Relaxed structures: Fm-3m HoS(100) on Fm-3m TiN(100)

5 cells of HoS(100) on 8 of TiN(100), with [031] along [001]; the film is strained by −1.9% and −1.9% in the plane and +0.5% along its normal. The learned potential PET-MAD placed the film on the substrate, for up to three pairs of terminations. DFT then relaxed up to 6 Å on each side of the interface, with the rest of the substrate held and the rest of the film rigid, and the same atoms of each slab alone.

The interface (25 Ho, 48 N, 25 S and 48 Ti atoms), relaxed in r2SCAN+rVV10:
146
Lattice="5.9858 5.9858 0 -5.9858 5.9858 0 0 0 38.4" pbc="T T F"
N -2.991 2.993 6.822
N 0.001 2.993 6.822
N -5.984 5.985 6.822
N -2.992 5.985 6.822
N 0.001 5.985 6.822
N 2.994 5.985 6.822
N -2.992 8.978 6.822
N 0.001 8.978 6.822
Ti -1.496 4.487 7.004
Ti 1.496 4.487 7.004
Ti -4.489 7.48 7.004
Ti -1.496 7.48 7.004
Ti 1.496 7.48 7.004
Ti 4.489 7.48 7.004
Ti -1.496 10.473 7.004
Ti 1.496 10.473 7.004
Ti -0.002 2.991 9.005
Ti 2.991 2.991 9.005
N -1.497 4.488 8.985
N 1.496 4.488 8.985
Ti -2.995 5.984 9.005
Ti -0.002 5.984 9.005
Ti 2.991 5.984 9.005
Ti 5.984 5.984 9.005
N -4.49 7.481 8.985
N -1.497 7.481 8.985
N 1.496 7.481 8.985
N 4.489 7.481 8.985
Ti -0.002 8.977 9.005
Ti 2.991 8.977 9.005
N -1.497 10.473 8.985
N 1.496 10.473 8.985
Ti 1.494 1.496 11.085
N -0.001 2.992 11.115
N 2.992 2.992 11.115
Ti -1.499 4.489 11.085
Ti 1.494 4.489 11.085
Ti 4.487 4.489 11.085
N -2.993 5.984 11.115
N -0.001 5.984 11.115
N 2.992 5.984 11.115
N 5.985 5.984 11.115
Ti -1.499 7.482 11.085
Ti 1.494 7.482 11.085
Ti 4.487 7.482 11.085
N -0.001 8.977 11.115
N 2.992 8.977 11.115
Ti 1.494 10.475 11.085
N 1.496 1.5 13.165
Ti -0.006 2.981 13.238
Ti 2.992 2.992 13.234
N -4.487 4.488 13.164
N -1.493 4.498 13.211
N 1.485 4.493 13.21
Ti -3.005 5.99 13.238
Ti 3.002 5.981 13.237
Ti 5.984 5.985 13.202
N -1.489 7.477 13.21
N 1.49 7.472 13.209
N 4.484 7.483 13.164
Ti 0.003 8.988 13.237
Ti 2.991 8.977 13.234
N -1.499 10.471 13.164
Ti -0.001 5.986 13.269
Ti 1.506 1.536 15.259
N -0.017 2.991 15.336
N 2.992 2.992 15.328
Ti -4.45 4.477 15.258
Ti -1.489 4.52 15.342
Ti 1.462 4.495 15.341
N -2.996 6 15.336
N 2.993 5.969 15.334
N 5.984 5.984 15.288
Ti 1.486 7.449 15.339
Ti -1.466 7.471 15.34
Ti 4.449 7.495 15.258
N 0.014 8.98 15.334
N 2.991 8.978 15.328
Ti -1.51 10.434 15.256
N -0.001 5.984 15.405
Ti 5.983 5.984 17.216
Ti -0.064 2.915 17.325
Ti 3.068 5.921 17.321
Ti -3.072 6.047 17.324
Ti -2.991 8.978 17.316
Ti 2.989 8.976 17.316
Ti 0.061 9.055 17.321
N 1.456 1.506 17.4
N -4.481 4.527 17.398
N 4.476 7.443 17.397
N -1.46 10.463 17.396
Ti 0.001 5.986 17.479
N 1.477 4.417 17.621
N -1.568 4.508 17.624
N 1.566 7.46 17.619
N -1.476 7.551 17.622
Ho 1.318 3.637 20.101
Ho -2.325 4.672 20.096
Ho 2.359 7.282 20.108
Ho -1.292 8.321 20.103
S -1.094 2.361 20.236
S 3.629 4.866 20.237
S 0.014 5.98 20.237
S -3.6 7.088 20.235
S 1.127 9.591 20.237
Ho -5.969 5.975 20.485
S 1.222 3.581 22.945
S -2.38 4.771 22.945
S 2.412 7.183 22.946
S -1.19 8.373 22.946
Ho -1.165 2.39 22.958
Ho 3.603 4.796 22.958
Ho 0.017 5.977 22.972
Ho -3.571 7.158 22.958
Ho 1.198 9.563 22.958
S -5.97 5.976 23.076
S -1.181 2.385 25.728
Ho 1.213 3.583 25.728
Ho -2.378 4.78 25.728
S 3.607 4.78 25.728
Ho -5.97 5.977 25.728
S 0.016 5.977 25.728
S -3.575 7.174 25.728
Ho 2.41 7.174 25.728
Ho -1.181 8.371 25.728
S 1.213 9.568 25.728
S 1.212 3.583 28.445
S -2.379 4.78 28.445
S -5.971 5.977 28.445
S 2.409 7.174 28.445
S -1.182 8.371 28.445
Ho -1.182 2.385 28.538
Ho 3.607 4.779 28.538
Ho 0.015 5.976 28.538
Ho -3.576 7.174 28.538
Ho 1.213 9.568 28.538
Ho 1.212 3.583 31.089
Ho -2.379 4.78 31.089
Ho -5.971 5.978 31.089
Ho 2.41 7.175 31.089
Ho -1.182 8.372 31.089
S -1.182 2.386 31.441
S 3.607 4.78 31.441
S 0.015 5.978 31.441
S -3.576 7.175 31.441
S 1.212 9.569 31.441

The strained slab of Fm-3m HoS(100) alone (25 Ho and 25 S atoms), relaxed in r2SCAN+rVV10:
50
Lattice="5.9858 5.9858 0 -5.9858 5.9858 0 0 0 25.6" pbc="T T F"
S -1.173 2.377 7.144
S 3.616 4.772 7.144
S 0.025 5.969 7.144
S -3.567 7.166 7.144
S 1.222 9.56 7.144
Ho 1.222 3.575 7.52
Ho -2.37 4.772 7.52
Ho -5.961 5.969 7.52
Ho 2.419 7.166 7.52
Ho -1.173 8.363 7.52
Ho -1.173 2.377 10.001
Ho 3.616 4.772 10.001
Ho 0.024 5.969 10.001
Ho -3.567 7.166 10.001
Ho 1.222 9.56 10.001
S 1.222 3.575 10.126
S -2.37 4.772 10.126
S -5.961 5.969 10.126
S 2.419 7.166 10.126
S -1.173 8.363 10.126
S -1.173 2.377 12.803
Ho 1.221 3.575 12.803
Ho -2.37 4.772 12.803
S 3.616 4.772 12.803
Ho -5.961 5.969 12.803
S 0.024 5.969 12.803
S -3.567 7.166 12.803
Ho 2.419 7.166 12.803
Ho -1.173 8.363 12.803
S 1.221 9.56 12.803
S 1.221 3.575 15.52
S -2.371 4.772 15.52
S -5.962 5.969 15.52
S 2.418 7.166 15.52
S -1.174 8.364 15.52
Ho -1.173 2.377 15.613
Ho 3.615 4.771 15.613
Ho 0.024 5.968 15.613
Ho -3.568 7.166 15.613
Ho 1.221 9.56 15.613
Ho 1.221 3.575 18.164
Ho -2.371 4.772 18.164
Ho -5.962 5.97 18.164
Ho 2.418 7.167 18.164
Ho -1.174 8.364 18.164
S -1.174 2.378 18.516
S 3.615 4.772 18.516
S 0.023 5.97 18.516
S -3.568 7.167 18.516
S 1.221 9.561 18.516
